Relaxed crystal structures

TlScMo2O8 (P-3m1), relaxed in r2SCANh:
{"group": "P-3m1", "cell": {"a": 5.803, "c": 7.432}, "sites": [["Tl", "1a", 0, 0, 0], ["Sc", "1b", 0, 0, 0.5], ["Mo", "2d", "1/3", "2/3", 0.2557], ["O", "2d", "1/3", "2/3", 0.0252], ["O", "6i", 0.1661, 0.8339, 0.3317]]}

TlLaMo2O8 (I-4), relaxed in r2SCANh:
{"group": "I-4", "cell": {"a": 5.512, "c": 12.088}, "sites": [["La", "2b", 0, 0, 0.5], ["Tl", "2d", 0, 0.5, 0.75], ["Mo", "2a", 0, 0, 0], ["Mo", "2c", 0, 0.5, 0.25], ["O", "8g", 0.2264, 0.1561, 0.0748], ["O", "8g", 0.8873, 0.7351, 0.3354]]}

LiLuMo2O8 (I-4), relaxed in r2SCANh:
{"group": "I-4", "cell": {"a": 5.072, "c": 10.948}, "sites": [["Lu", "2b", 0, 0, 0.5], ["Li", "2d", 0, 0.5, 0.75], ["Mo", "2a", 0, 0, 0], ["Mo", "2c", 0, 0.5, 0.25], ["O", "8g", 0.2491, 0.1643, 0.0841], ["O", "8g", 0.8441, 0.7461, 0.3392]]}

LuAgMo2O8 (I-4), relaxed in r2SCANh:
{"group": "I-4", "cell": {"a": 5.162, "c": 11.251}, "sites": [["Lu", "2b", 0, 0, 0.5], ["Ag", "2d", 0, 0.5, 0.75], ["Mo", "2a", 0, 0, 0], ["Mo", "2c", 0, 0.5, 0.25], ["O", "8g", 0.2444, 0.1674, 0.0794], ["O", "8g", 0.858, 0.7438, 0.34]]}

LiLuMo2O8 (P2), relaxed in r2SCANh:
{"group": "P2", "cell": {"a": 4.921, "b": 5.876, "c": 4.929, "beta": 90.11}, "sites": [["Lu", "1c", 0.5, 0.69, 0], ["Li", "1d", 0.5, 0.266, 0.5], ["Mo", "1a", 0, 0.2096, 0], ["Mo", "1b", 0, 0.8413, 0.5], ["O", "2e", 0.2169, 0.9174, 0.1976], ["O", "2e", 0.7979, 0.1169, 0.2985], ["O", "2e", 0.2457, 0.391, 0.1454], ["O", "2e", 0.7613, 0.6539, 0.3562]]}

PbCdMo2O8 (I-4), relaxed in r2SCANh:
{"group": "I-4", "cell": {"a": 5.308, "c": 11.574}, "sites": [["Cd", "2b", 0, 0, 0.5], ["Pb", "2d", 0, 0.5, 0.75], ["Mo", "2a", 0, 0, 0], ["Mo", "2c", 0, 0.5, 0.25], ["O", "8g", 0.2348, 0.1571, 0.081], ["O", "8g", 0.8656, 0.7411, 0.3361]]}

NaBiMo2O8 (I-4), relaxed in r2SCANh:
{"group": "I-4", "cell": {"a": 5.246, "c": 11.417}, "sites": [["Bi", "2b", 0, 0, 0.5], ["Na", "2d", 0, 0.5, 0.75], ["Mo", "2a", 0, 0, 0], ["Mo", "2c", 0, 0.5, 0.25], ["O", "8g", 0.2413, 0.1536, 0.0822], ["O", "8g", 0.8536, 0.7384, 0.3366]]}

LiLuMo2O8 (C2/m), relaxed in r2SCANh:
{"group": "C2/m", "cell": {"a": 8.839, "b": 5.913, "c": 6.623, "beta": 87.5}, "sites": [["Lu", "2a", 0, 0, 0], ["Li", "2c", 0, 0, 0.5], ["Mo", "4i", 0.3551, 0, 0.2575], ["O", "4i", 0.2441, 0, 0.0438], ["O", "4i", 0.2371, 0, 0.4683], ["O", "8j", 0.471, 0.249, 0.2474]]}

LiLuMo2O8 (I-4m2), relaxed in r2SCANh:
{"group": "I-4m2", "cell": {"a": 7.097, "c": 6.415}, "sites": [["Lu", "2a", 0, 0, 0], ["Li", "2c", 0, 0.5, 0.25], ["Mo", "2b", 0, 0, 0.5], ["Mo", "2d", 0, 0.5, 0.75], ["O", "8i", 0.1913, 0, 0.6755], ["O", "8i", 0.3004, 0, 0.0897]]}
